Relaxed structures from a DFT study of an O vacancy near the interface of amorphous HfO2 on amorphous SiO2

They can include metastable forms and reference structures, such as a clean host or a free molecule. Learned potentials proposed many of the starting structures, and made any amorphous part.

A reaction's end (H2Hf40O149Si35, charge +2), relaxed in HSE06:
226
Lattice="11 0 0 0 11 0 0 0 24.3671" pbc="T T T"
O 7.196 3.812 0.136
Hf 8.035 7.466 0.117
Si 8.058 2.431 0.204
Hf 3.351 10.731 0.25
O 1.376 3.25 0.491
O 0.974 8.776 0.755
O 7.027 1.356 0.925
Hf 4.356 7.589 0.881
O 9.387 2.793 1.118
O 6.229 8.109 1.12
Hf 10.866 4.422 1.201
O 1.699 0.37 1.317
O 9.098 8.885 1.269
Hf 7.262 10.16 1.37
Hf 10.838 10.491 1.501
O 4.102 0.905 1.881
O 8.609 6.344 1.871
O 3.578 9.351 1.889
O 8.948 0.21 1.976
Hf 2.44 2.171 2.008
O 0.686 5.894 2.273
O 4.173 3.424 2.519
O 3.435 6.746 2.47
Hf 5.691 1.981 2.721
O 7.367 3.063 3.023
O 0.087 9.088 3.033
O 5.925 10.79 2.963
O 0.021 1.154 3.083
Hf 9.168 1.872 3.133
Hf 9.271 8.053 3.147
O 7.523 8.984 3.118
O 1.318 3.408 3.198
O 9.784 4.167 3.19
Hf 1.581 7.658 3.18
Hf 7.888 5.033 3.302
Hf 3.819 10.506 3.519
Hf 4.018 5.172 3.663
O 5.969 5.53 3.694
O 2.565 1.054 3.87
Hf 0.351 4.978 4.309
O 8.084 0.558 4.39
O 10.852 7.068 4.353
O 2.798 8.795 4.426
O 8.294 6.65 4.506
O 5.215 1.708 4.611
O 2.153 5.987 4.569
Hf 6.847 9.877 4.713
Hf 1.053 1.881 4.902
O 9.924 2.268 5.193
O 4.83 10.135 5.248
O 3.836 3.923 5.279
O 9.034 9.099 5.256
O 7.603 4.378 5.521
O 6.136 8.093 5.501
O 4.429 6.277 5.581
O 1.256 3.808 5.699
O 0.266 0.12 5.754
Hf 6.514 6.152 5.825
Hf 9.198 0.278 6.038
O 10.128 5.249 6.009
Hf 9.72 7.297 6.112
Hf 4.088 8.325 6.092
Hf 4.362 2.307 6.301
Hf 2.682 5.162 6.545
O 2.417 1.637 6.585
Hf 9.075 3.561 6.616
H 7.355 10.527 6.595
H 5 10.843 6.556
O 8.216 1.721 7.094
O 8.046 6.772 7.129
O 0.378 8.018 7.072
O 4.97 0.456 7.348
O 2.736 9.738 7.334
Hf 0.763 10.026 7.322
O 3.101 7.016 7.429
O 5.802 2.868 7.642
O 9.703 10.347 7.778
O 3.375 3.717 7.898
O 5.026 8.754 7.888
O 10.976 3.031 7.972
O 1.202 5.484 7.987
O 5.823 5.767 8.053
Hf 6.725 1.137 8.411
Hf 1.805 2.226 8.472
O 8.76 4.2 8.53
O 0.854 0.465 8.744
Hf 1.606 7.371 8.752
Hf 7.807 6.047 9.004
Hf 3.956 10.254 8.973
Hf 10.815 4.601 9.246
Hf 5.058 4.046 9.261
O 9.793 6.454 9.301
Hf 4.881 7.348 9.321
O 3.426 1.257 9.385
O 0.392 8.937 9.506
O 3.136 8.452 9.639
O 6.057 10.491 9.563
O 8.425 1.228 9.652
O 6.903 7.623 9.777
Hf 10.027 10.845 9.76
O 3.811 5.754 9.919
O 6.002 2.24 10.046
O 1.374 3.491 10.242
O 6.822 4.671 10.222
O 1.078 6.253 10.476
Hf 7.986 3.014 10.644
O 9.035 9.27 10.633
O 9.86 3.722 10.927
Hf 10.404 7.688 10.9
O 3.955 3.6 10.993
Hf 7.024 9.352 11.007
O 10.763 0.892 11.19
O 5.086 8.338 11.238
O 3.82 10.548 11.229
Hf 4.15 1.629 11.383
Hf 2.575 5.053 11.472
Hf 0.281 2.596 11.924
O 8.973 6.649 11.885
O 7.364 10.932 12.083
Si 4.155 9.287 12.196
O 2.354 1.849 12.332
O 7.816 2.478 12.472
O 0.37 7.918 12.558
O 5.419 1.525 12.845
O 7.269 8.211 12.944
Si 6.994 1.186 13.025
O 1.044 4.343 12.958
O 3.494 5.888 12.986
O 2.945 8.675 13.053
Si 8.409 7.064 13.322
O 5.248 9.739 13.337
O 0.337 1.907 13.791
Si 1.857 1.411 13.864
O 1.995 10.843 13.995
Si 0.076 7.63 14.115
Si 6.171 8.666 14.123
O 7.735 5.882 14.173
O 9.659 4.184 14.26
O 9.473 7.825 14.277
Si 0.253 4.579 14.424
Si 4.332 6.039 14.361
O 5.357 7.315 14.355
Si 2.328 9.347 14.415
O 7.454 0.875 14.531
O 5.084 4.621 14.59
O 0.449 6.16 14.616
O 2.822 2.157 14.887
O 0.982 8.657 14.949
Si 8.424 4.781 15.16
O 7.062 9.364 15.265
O 3.412 9.323 15.605
O 7.234 3.833 15.743
O 3.49 6.311 15.729
Si 7.652 10.839 15.735
O 0.722 3.885 15.794
Si 5.617 3.932 15.968
O 4.949 2.485 16.273
O 9.172 10.905 16.307
Si 3.407 2.018 16.392
O 9.161 5.462 16.423
O 3.113 0.533 16.918
O 0.284 1.445 16.855
O 6.726 0.279 16.964
Si 0.887 2.955 17.107
Si 3.349 9.962 17.095
O 5.084 4.854 17.204
Si 4.227 6.24 17.184
O 2.488 2.934 17.359
O 5.354 7.379 17.407
Si 10.003 0.659 17.492
O 4.723 9.842 17.859
Si 8.954 5.728 17.999
O 2.326 9.104 18.003
O 7.663 6.609 18.201
Si 6.158 10.414 18.181
O 9.148 1.81 18.274
O 3.121 6.529 18.326
O 0.148 3.497 18.444
O 7.039 9.096 18.507
O 10.223 6.512 18.594
Si 6.475 7.577 18.557
O 10.4 10.594 18.651
O 8.698 4.342 18.777
Si 9.694 3.12 19.068
Si 2.599 7.895 19.06
O 6.056 0.378 19.442
O 1.245 7.574 19.815
O 5.938 7.187 20.036
Si 10.705 7.204 19.959
Si 9.916 10.187 20.149
O 3.644 8.378 20.212
O 9.901 8.578 20.278
O 8.445 10.766 20.466
Si 7.062 0.56 20.664
O 9.73 2.9 20.688
O 7.267 2.137 20.837
Si 4.755 7.571 21.064
O 10.554 6.145 21.192
O 10.912 10.85 21.252
Si 8.425 2.893 21.649
O 4.04 6.258 21.685
O 6.303 0.001 21.963
O 7.896 4.368 22.028
O 5.409 8.514 22.235
O 1.107 1.808 22.585
Si 0.465 0.299 22.686
O 2.712 4.072 22.709
O 5.307 4.215 22.718
Si 10.704 6.518 22.757
O 1.075 7.433 22.822
Si 3.973 5.13 22.85
Si 6.129 9.773 22.947
O 1.744 10.233 23.027
O 8.603 2.098 23.075
Si 6.784 4.671 23.168
O 9.478 7.417 23.202
Si 2.123 2.75 23.426
O 6.825 6.202 23.578
Si 1.626 8.658 23.666
O 7.519 9.398 23.706
O 10.75 5.271 23.821
O 10.521 0.071 23.948
O 3.243 8.618 23.88
O 3.232 1.784 24.104
O 5.312 10.352 24.245
O 3.963 5.899 24.268

A reaction's end (H2Hf40O149Si35, charge +2), relaxed in HSE06:
226
Lattice="11 0 0 0 11 0 0 0 24.3671" pbc="T T T"
O 7.207 3.781 0.135
Hf 8.012 7.44 0.099
Si 8.082 2.406 0.194
Hf 3.341 10.715 0.248
O 1.368 3.257 0.508
O 0.967 8.774 0.757
O 7.053 1.319 0.885
Hf 4.345 7.569 0.878
O 9.399 2.756 1.133
O 6.221 8.096 1.11
Hf 10.844 4.422 1.199
O 9.088 8.85 1.246
O 1.696 0.362 1.338
Hf 7.27 10.143 1.34
Hf 10.844 10.471 1.531
O 4.111 0.886 1.866
O 8.625 6.296 1.864
O 3.582 9.329 1.873
O 8.936 0.173 2.024
Hf 2.46 2.169 2.006
O 0.67 5.864 2.292
O 4.179 3.409 2.512
O 3.436 6.723 2.478
Hf 5.697 1.959 2.701
O 5.965 10.775 2.913
O 7.38 3.024 3.02
O 0.065 9.035 3.035
O 0.003 1.076 3.143
Hf 9.277 7.967 3.093
O 7.535 8.933 3.105
Hf 9.179 1.843 3.154
O 1.319 3.359 3.231
O 9.791 4.125 3.21
Hf 1.595 7.624 3.211
Hf 7.893 4.986 3.338
Hf 3.82 10.484 3.504
Hf 4.03 5.143 3.686
O 5.982 5.507 3.694
O 2.589 1.05 3.865
Hf 0.352 4.94 4.341
O 10.847 7.04 4.372
O 2.778 8.789 4.421
O 8.066 0.525 4.483
O 8.311 6.646 4.505
O 5.238 1.691 4.579
O 2.154 5.959 4.57
Hf 6.857 9.846 4.651
Hf 1.116 1.874 4.929
O 4.865 10.088 5.146
O 9.965 2.237 5.223
O 3.89 3.903 5.311
O 8.981 9.158 5.368
O 7.627 4.361 5.503
O 6.175 8.075 5.506
O 4.436 6.294 5.559
O 1.29 3.8 5.726
O 0.365 0.093 5.803
Hf 6.513 6.141 5.836
Hf 9.359 0.24 6.003
O 10.119 5.208 6.038
Hf 9.74 7.27 6.126
Hf 4.119 8.372 6.082
Hf 4.446 2.215 6.328
O 2.463 1.647 6.599
Hf 2.734 5.152 6.551
Hf 9.05 3.503 6.652
O 8.183 1.594 7.046
O 8.053 6.766 7.123
O 0.402 7.994 7.071
H 7.411 9.941 7.1
H 6.688 9.726 7.243
O 2.776 9.766 7.308
O 3.142 7.026 7.418
Hf 0.808 9.986 7.422
O 5.053 0.549 7.46
O 5.865 2.985 7.636
O 9.702 10.367 7.779
O 3.397 3.722 7.931
O 5.091 8.786 7.862
O 10.94 3.032 7.973
O 1.24 5.469 7.997
O 5.828 5.81 8.058
Hf 6.681 1.232 8.454
Hf 1.817 2.259 8.471
O 8.73 4.204 8.538
O 0.83 0.507 8.76
Hf 1.677 7.349 8.77
Hf 4.043 10.354 8.903
Hf 7.811 6.082 9.012
Hf 10.813 4.617 9.231
Hf 5.05 4.106 9.262
O 9.803 6.472 9.281
Hf 4.898 7.406 9.329
O 3.379 1.298 9.427
O 0.453 8.931 9.458
O 3.187 8.514 9.601
O 6.105 10.53 9.604
O 8.446 1.333 9.682
O 6.935 7.685 9.757
Hf 9.99 10.965 9.765
O 3.793 5.817 9.91
O 5.979 2.315 10.078
O 1.362 3.514 10.237
O 6.815 4.745 10.251
O 1.083 6.274 10.48
O 9.07 9.333 10.606
Hf 7.976 3.095 10.685
O 9.862 3.768 10.937
Hf 10.425 7.735 10.864
O 3.948 3.655 11.004
Hf 7.056 9.385 11.027
O 10.785 0.908 11.229
O 5.116 8.362 11.249
O 3.873 10.595 11.222
Hf 4.143 1.672 11.4
Hf 2.575 5.09 11.485
O 8.977 6.703 11.847
Hf 0.281 2.632 11.928
O 7.407 10.971 12.099
Si 4.184 9.331 12.185
O 2.351 1.886 12.345
O 7.814 2.525 12.503
O 0.377 7.938 12.535
O 5.429 1.547 12.852
O 7.284 8.239 12.95
Si 7.005 1.216 13.04
O 1.065 4.37 12.959
O 3.503 5.935 12.986
O 2.958 8.73 13.03
Si 8.425 7.086 13.298
O 5.271 9.767 13.341
O 0.337 1.959 13.804
Si 1.851 1.446 13.873
O 1.972 10.877 14
O 7.753 5.89 14.132
Si 0.091 7.647 14.094
Si 6.188 8.692 14.13
O 9.678 4.203 14.251
O 9.488 7.835 14.261
Si 0.27 4.599 14.426
Si 4.344 6.069 14.359
O 5.377 7.338 14.367
Si 2.332 9.382 14.396
O 7.46 0.902 14.548
O 5.088 4.644 14.581
O 0.466 6.181 14.606
O 2.826 2.18 14.896
O 0.995 8.674 14.927
Si 8.434 4.801 15.138
O 7.08 9.385 15.273
O 3.415 9.356 15.587
O 7.242 3.856 15.724
O 3.497 6.333 15.724
Si 7.672 10.859 15.743
O 0.734 3.914 15.803
Si 5.625 3.949 15.955
O 4.961 2.501 16.264
O 9.197 10.921 16.305
Si 3.418 2.037 16.396
O 9.164 5.489 16.401
O 3.119 0.553 16.925
O 0.303 1.466 16.861
O 6.76 0.292 16.984
Si 0.903 2.978 17.111
Si 3.356 9.98 17.082
O 5.092 4.868 17.193
Si 4.227 6.249 17.181
O 2.504 2.958 17.365
O 5.346 7.391 17.418
Si 10.022 0.677 17.494
O 4.737 9.856 17.83
Si 8.959 5.748 17.979
O 2.342 9.111 17.991
O 7.668 6.628 18.181
Si 6.164 10.424 18.184
O 9.16 1.828 18.268
O 3.111 6.526 18.317
O 0.159 3.52 18.446
O 7.031 9.101 18.531
O 10.228 6.528 18.577
Si 6.475 7.58 18.561
O 10.415 10.614 18.66
O 8.703 4.359 18.754
Si 2.602 7.898 19.046
Si 9.7 3.142 19.057
O 6.042 0.389 19.444
O 1.246 7.594 19.805
Si 10.708 7.213 19.947
O 5.945 7.163 20.036
Si 9.913 10.194 20.149
O 3.654 8.364 20.199
O 9.9 8.584 20.27
O 8.439 10.77 20.448
Si 7.056 0.561 20.66
O 9.729 2.924 20.677
O 7.269 2.134 20.846
Si 4.754 7.548 21.055
O 10.559 6.144 21.172
O 10.887 10.851 21.276
Si 8.431 2.899 21.643
O 4.04 6.234 21.676
O 7.88 4.364 22.03
O 6.302 10.989 21.955
O 5.399 8.495 22.226
O 1.078 1.806 22.61
Si 0.441 0.295 22.711
O 2.693 4.059 22.706
O 5.288 4.183 22.733
Si 10.687 6.508 22.741
Si 3.959 5.111 22.847
O 1.046 7.438 22.82
Si 6.117 9.757 22.931
O 1.728 10.233 23.036
O 8.643 2.104 23.064
Si 6.768 4.641 23.175
O 9.439 7.386 23.17
Si 2.103 2.748 23.438
O 6.789 6.17 23.595
Si 1.613 8.653 23.667
O 7.508 9.373 23.685
O 10.739 5.267 23.815
O 3.229 8.602 23.873
O 10.506 0.061 23.98
O 3.212 1.781 24.117
O 5.3 10.339 24.226
O 3.938 5.885 24.262

A reaction's end (H2Hf40O149Si35, charge +2), relaxed in r2SCAN:
226
Lattice="11 0 0 0 11 0 0 0 24.3671" pbc="T T T"
O 7.068 3.722 0.097
Hf 8.052 7.376 0.112
Si 8.006 2.39 0.184
Hf 3.325 10.751 0.248
O 1.206 3.278 0.584
O 0.848 8.72 0.603
O 7.031 1.277 0.931
Hf 4.347 7.604 0.886
O 9.311 2.811 1.107
Hf 10.635 4.605 1.152
O 6.253 8.031 1.167
O 1.641 0.264 1.305
O 9.097 8.754 1.34
Hf 7.267 10.098 1.401
Hf 10.817 10.376 1.372
O 8.732 5.945 1.589
O 4.017 0.885 1.905
O 3.482 9.306 1.905
O 9.004 0.14 1.998
Hf 2.25 2.094 2.066
O 0.667 5.875 2.297
O 4.177 3.394 2.511
O 3.45 6.721 2.478
Hf 5.659 1.967 2.7
O 5.89 10.765 2.95
O 0.152 1.402 2.972
O 7.377 3.011 3.021
O 0.185 9.103 3.022
Hf 9.224 1.869 3.103
Hf 7.909 4.976 3.22
Hf 1.647 7.632 3.224
O 7.527 8.982 3.168
O 9.816 4.112 3.251
Hf 9.351 8.175 3.312
O 1.528 3.456 3.411
Hf 3.787 10.474 3.531
Hf 4.01 5.102 3.64
O 5.983 5.486 3.667
O 2.539 0.978 3.933
Hf 0.383 4.968 4.334
O 8.133 0.536 4.375
O 8.353 6.614 4.399
O 10.905 7.078 4.405
O 2.817 8.765 4.478
O 5.255 1.707 4.619
O 2.184 5.99 4.593
Hf 6.816 9.929 4.718
Hf 1.103 1.943 4.977
O 9.958 2.249 5.214
O 9.143 9.081 5.24
O 3.862 3.919 5.304
O 4.817 10.15 5.269
O 7.612 4.362 5.525
O 6.177 8.11 5.482
O 4.468 6.279 5.592
O 0.294 0.115 5.732
O 1.261 3.849 5.819
Hf 6.536 6.147 5.753
Hf 9.226 0.282 6.041
O 10.141 5.244 6.045
Hf 4.13 8.316 6.114
Hf 9.786 7.256 6.178
Hf 4.411 2.31 6.317
O 2.458 1.65 6.61
Hf 9.065 3.545 6.618
Hf 2.72 5.174 6.574
H 7.398 10.493 6.569
H 5.009 10.845 6.57
O 8.219 1.706 7.098
O 8.044 6.778 7.09
O 0.422 8.017 7.103
O 2.772 9.758 7.34
Hf 0.802 10.038 7.309
O 5.008 0.464 7.365
O 3.135 7.032 7.458
O 5.837 2.887 7.664
O 9.729 10.342 7.777
O 3.402 3.731 7.928
O 5.064 8.772 7.902
O 10.974 3.014 7.998
O 1.229 5.495 8.018
O 5.828 5.776 8.071
Hf 6.744 1.153 8.45
Hf 1.826 2.246 8.495
O 8.756 4.199 8.53
O 0.889 0.467 8.739
Hf 1.635 7.383 8.791
Hf 7.804 6.057 8.982
Hf 3.976 10.273 8.985
Hf 10.817 4.609 9.236
Hf 5.071 4.068 9.278
O 9.802 6.477 9.253
Hf 4.902 7.361 9.33
O 3.45 1.277 9.392
O 0.409 8.951 9.528
O 6.078 10.506 9.588
O 8.451 1.245 9.671
O 3.156 8.477 9.657
O 6.932 7.64 9.778
Hf 10.058 10.848 9.759
O 3.803 5.782 9.928
O 6.018 2.255 10.074
O 1.385 3.507 10.248
O 6.838 4.697 10.243
O 1.073 6.268 10.502
O 9.047 9.291 10.643
Hf 7.998 3.038 10.664
O 9.867 3.759 10.94
Hf 10.4 7.693 10.893
O 3.971 3.623 11.011
Hf 7.042 9.366 11.027
O 10.794 0.909 11.183
O 5.105 8.342 11.249
O 3.833 10.563 11.234
Hf 4.156 1.647 11.394
Hf 2.577 5.067 11.484
Hf 0.281 2.619 11.927
O 8.961 6.658 11.87
O 7.368 10.945 12.119
Si 4.16 9.292 12.194
O 2.355 1.867 12.323
O 7.824 2.496 12.495
O 0.345 7.948 12.559
O 5.414 1.549 12.866
O 1.068 4.356 12.965
O 3.499 5.913 12.989
O 7.264 8.225 12.963
O 2.932 8.67 13.024
Si 6.99 1.207 13.051
Si 8.396 7.061 13.315
O 5.237 9.749 13.351
O 0.337 1.915 13.792
Si 1.862 1.423 13.856
O 2.013 10.853 13.979
O 7.719 5.86 14.142
Si 0.063 7.645 14.118
Si 6.164 8.682 14.146
O 9.676 4.186 14.234
O 9.456 7.81 14.289
Si 0.267 4.595 14.425
Si 4.334 6.044 14.37
O 5.361 7.321 14.386
Si 2.324 9.348 14.39
O 7.41 0.908 14.573
O 5.084 4.618 14.584
O 0.461 6.178 14.614
O 2.827 2.182 14.873
O 0.971 8.681 14.944
Si 8.424 4.766 15.129
O 7.045 9.39 15.294
O 3.425 9.303 15.564
O 7.242 3.811 15.724
O 3.477 6.298 15.735
O 0.731 3.909 15.803
Si 7.661 10.86 15.759
Si 5.624 3.918 15.956
O 4.967 2.462 16.258
O 9.21 10.925 16.251
Si 3.416 2.015 16.375
O 9.159 5.456 16.389
O 0.311 1.46 16.838
O 3.1 0.523 16.878
Si 3.368 9.954 17.049
O 6.825 0.291 17.059
Si 0.91 2.97 17.11
O 5.088 4.838 17.198
Si 4.21 6.217 17.193
O 2.514 2.941 17.353
O 5.317 7.373 17.435
Si 10.017 0.678 17.455
O 4.765 9.853 17.767
Si 8.949 5.737 17.962
O 2.358 9.093 17.968
O 9.158 1.831 18.238
O 7.63 6.578 18.169
Si 6.175 10.394 18.214
O 3.097 6.494 18.336
O 0.173 3.5 18.457
O 10.212 6.569 18.509
Si 6.453 7.542 18.579
O 7.027 9.059 18.56
O 10.389 10.601 18.613
O 8.724 4.363 18.772
Si 2.602 7.89 19.039
Si 9.704 3.127 19.06
O 5.987 0.305 19.51
O 1.227 7.613 19.776
Si 10.684 7.239 19.89
O 5.921 7.123 20.058
Si 9.901 10.213 20.114
O 3.656 8.381 20.186
O 9.876 8.604 20.242
O 8.431 10.787 20.449
Si 7.032 0.545 20.694
O 9.704 2.886 20.679
O 7.225 2.13 20.822
O 10.495 6.166 21.104
Si 4.735 7.557 21.072
O 10.916 10.889 21.194
Si 8.393 2.878 21.636
O 3.958 6.283 21.705
O 6.332 0.004 22.04
O 7.849 4.348 22.024
O 5.408 8.505 22.236
Si 0.436 0.332 22.644
O 1.013 1.866 22.621
O 5.224 4.222 22.678
Si 10.675 6.579 22.657
O 1.054 7.492 22.658
O 2.612 4.115 22.796
Si 3.899 5.144 22.869
Si 6.132 9.743 22.985
O 1.739 10.285 22.985
O 8.578 2.071 23.057
Si 6.711 4.637 23.147
O 9.441 7.468 23.133
Si 1.986 2.809 23.525
O 6.792 6.17 23.564
Si 1.608 8.677 23.565
O 10.752 5.34 23.722
O 7.518 9.357 23.754
O 10.457 0.035 23.873
O 3.209 8.631 23.864
O 3.099 1.814 24.177
O 3.95 5.921 24.285
O 5.291 10.279 24.297

A reaction's end (H2Hf40O149Si35, charge +2), relaxed in r2SCAN:
226
Lattice="11 0 0 0 11 0 0 0 24.3671" pbc="T T T"
O 7.05 3.661 0.092
Hf 8.034 7.324 0.141
Si 8.018 2.35 0.175
Hf 3.334 10.736 0.223
O 1.202 3.262 0.589
O 0.869 8.711 0.688
O 7.057 1.224 0.909
Hf 4.337 7.572 0.871
O 9.314 2.76 1.117
Hf 10.604 4.582 1.153
O 6.243 8.01 1.171
O 1.678 0.247 1.333
O 9.061 8.694 1.389
Hf 7.258 10.061 1.39
Hf 10.84 10.41 1.461
O 8.718 5.839 1.557
O 4.029 0.877 1.872
O 3.509 9.282 1.865
O 8.975 0.083 2.086
Hf 2.28 2.101 2.051
O 0.642 5.837 2.308
O 4.152 3.378 2.506
O 3.44 6.698 2.468
Hf 5.652 1.955 2.677
O 5.887 10.764 2.914
O 0.115 1.3 2.962
O 7.378 2.983 3.007
Hf 9.211 1.842 3.123
O 0.162 9.105 3.075
Hf 7.913 4.943 3.237
Hf 1.62 7.599 3.203
O 7.47 8.97 3.198
O 9.81 4.064 3.272
O 1.487 3.404 3.418
Hf 9.324 8.212 3.375
Hf 3.747 10.446 3.49
Hf 4.017 5.09 3.657
O 5.992 5.47 3.658
O 2.558 0.995 3.914
Hf 0.378 4.933 4.349
O 8.352 6.617 4.395
O 10.884 7.056 4.416
O 2.777 8.741 4.441
O 8.091 0.509 4.489
O 5.307 1.708 4.594
O 2.176 5.96 4.579
Hf 6.738 9.964 4.679
Hf 1.161 1.933 5.002
O 9.995 2.206 5.228
O 4.772 10.137 5.175
O 3.899 3.894 5.321
O 9.128 9.124 5.303
O 7.626 4.355 5.513
O 6.173 8.122 5.466
O 4.469 6.292 5.555
Hf 6.535 6.161 5.738
O 0.39 0.085 5.782
O 1.287 3.838 5.832
Hf 9.386 0.238 6.006
O 10.132 5.196 6.072
Hf 4.125 8.361 6.085
Hf 9.825 7.2 6.213
Hf 4.491 2.222 6.332
O 2.498 1.659 6.619
Hf 9.023 3.483 6.644
Hf 2.763 5.162 6.565
H 7.394 9.961 7.018
O 8.191 1.58 7.051
O 8.04 6.797 7.072
O 0.462 7.982 7.101
H 6.71 9.654 7.207
O 2.805 9.785 7.308
O 3.172 7.039 7.436
Hf 0.842 9.99 7.413
O 5.093 0.553 7.46
O 5.894 3.001 7.649
O 9.715 10.346 7.772
O 5.127 8.8 7.856
O 10.938 3.012 7.992
O 3.419 3.739 7.951
O 1.263 5.477 8.017
O 5.828 5.822 8.071
Hf 6.703 1.248 8.478
Hf 1.835 2.28 8.487
O 8.723 4.205 8.523
O 0.855 0.511 8.749
Hf 1.714 7.354 8.81
Hf 4.066 10.372 8.904
Hf 7.803 6.093 8.976
Hf 10.813 4.622 9.211
O 9.81 6.499 9.203
Hf 5.06 4.13 9.268
Hf 4.921 7.42 9.324
O 3.402 1.315 9.422
O 0.474 8.942 9.468
O 3.213 8.544 9.607
O 6.133 10.541 9.61
O 8.471 1.35 9.697
O 6.964 7.704 9.746
Hf 10.014 10.976 9.758
O 3.772 5.855 9.91
O 5.991 2.33 10.098
O 1.371 3.528 10.237
O 6.829 4.771 10.261
O 1.067 6.28 10.497
O 9.083 9.357 10.608
Hf 7.981 3.119 10.701
Hf 10.418 7.739 10.841
O 9.864 3.803 10.938
O 3.962 3.681 11.012
Hf 7.074 9.399 11.036
O 10.813 0.921 11.221
O 5.137 8.367 11.25
O 3.896 10.613 11.217
Hf 4.151 1.693 11.403
Hf 2.575 5.104 11.493
O 8.957 6.711 11.812
Hf 0.279 2.656 11.926
O 7.404 10.982 12.129
Si 4.191 9.337 12.175
O 2.353 1.909 12.328
O 7.819 2.539 12.522
O 0.352 7.955 12.52
O 5.421 1.572 12.868
O 1.083 4.381 12.963
O 3.503 5.958 12.99
O 7.277 8.251 12.959
O 2.944 8.728 12.988
Si 6.997 1.234 13.065
Si 8.407 7.078 13.274
O 5.258 9.775 13.353
O 0.337 1.967 13.799
Si 1.858 1.461 13.858
O 1.996 10.891 13.973
O 7.734 5.864 14.086
Si 0.076 7.657 14.082
Si 6.181 8.705 14.147
O 9.692 4.207 14.228
O 9.469 7.812 14.254
Si 0.282 4.614 14.428
Si 4.343 6.074 14.369
O 5.38 7.343 14.392
Si 2.324 9.384 14.358
O 7.417 0.929 14.588
O 5.084 4.641 14.575
O 0.48 6.199 14.602
O 2.83 2.209 14.877
O 0.973 8.704 14.901
Si 8.43 4.792 15.106
O 7.065 9.407 15.297
O 3.415 9.329 15.541
O 7.247 3.84 15.705
O 3.486 6.323 15.734
O 0.739 3.938 15.813
Si 7.683 10.875 15.767
Si 5.629 3.935 15.944
O 4.977 2.476 16.248
O 9.236 10.933 16.253
Si 3.425 2.032 16.376
O 9.15 5.502 16.363
O 0.327 1.478 16.841
O 3.104 0.541 16.878
Si 3.372 9.968 17.03
O 6.864 0.297 17.08
Si 0.922 2.99 17.114
O 5.091 4.848 17.19
Si 4.213 6.226 17.194
O 2.527 2.961 17.357
Si 10.036 0.691 17.461
O 5.322 7.376 17.451
O 4.786 9.864 17.71
Si 8.961 5.758 17.945
O 2.377 9.103 17.962
O 9.167 1.843 18.231
O 7.654 6.611 18.176
Si 6.176 10.402 18.214
O 3.091 6.498 18.33
O 0.181 3.515 18.462
O 10.236 6.565 18.501
Si 6.456 7.543 18.596
O 7.009 9.066 18.596
O 10.416 10.627 18.632
O 8.726 4.375 18.736
Si 9.704 3.144 19.048
Si 2.608 7.898 19.034
O 5.96 0.316 19.507
O 1.234 7.636 19.782
Si 10.692 7.244 19.886
O 5.925 7.092 20.066
Si 9.893 10.213 20.116
O 3.674 8.374 20.178
O 9.867 8.603 20.224
O 8.417 10.792 20.41
Si 7.019 0.539 20.683
O 9.688 2.908 20.667
O 7.212 2.122 20.835
O 10.503 6.17 21.1
Si 4.734 7.531 21.07
O 10.867 10.865 21.249
Si 8.386 2.878 21.633
O 3.945 6.257 21.691
O 7.827 4.338 22.036
O 6.343 10.965 22.027
O 5.407 8.468 22.243
O 0.968 1.846 22.644
Si 0.392 0.313 22.695
O 5.198 4.192 22.683
Si 10.649 6.557 22.663
O 1.008 7.495 22.706
O 2.582 4.091 22.774
Si 3.872 5.119 22.856
O 8.605 2.064 23.046
Si 6.142 9.709 22.977
O 1.7 10.269 23.029
O 9.396 7.419 23.136
Si 6.683 4.601 23.162
Si 1.961 2.793 23.52
O 6.748 6.126 23.61
Si 1.583 8.663 23.619
O 10.74 5.309 23.717
O 7.521 9.318 23.755
O 10.438 0.022 23.949
O 3.195 8.609 23.852
O 3.086 1.8 24.155
O 3.905 5.894 24.272
O 5.295 10.258 24.279
